Relaxed crystal structures

CoMnO2 (Fd-3m), relaxed in r2SCAN+U:
{"group": "Fd-3m", "origin": 2, "cell": {"a": 8.698}, "sites": [["Co", "16c", 0, 0, 0], ["Mn", "16d", 0.5, 0.5, 0.5], ["O", "32e", 0.2474, 0.2474, 0.2474]]}

CoFeO2 (I41/amd), relaxed in r2SCAN+U:
{"group": "I4_1/amd", "origin": 2, "cell": {"a": 6.185, "c": 8.38}, "sites": [["Fe", "8c", 0, 0, 0], ["Co", "8d", 0, 0, 0.5], ["O", "16h", 0, 0.488, 0.2431]]}
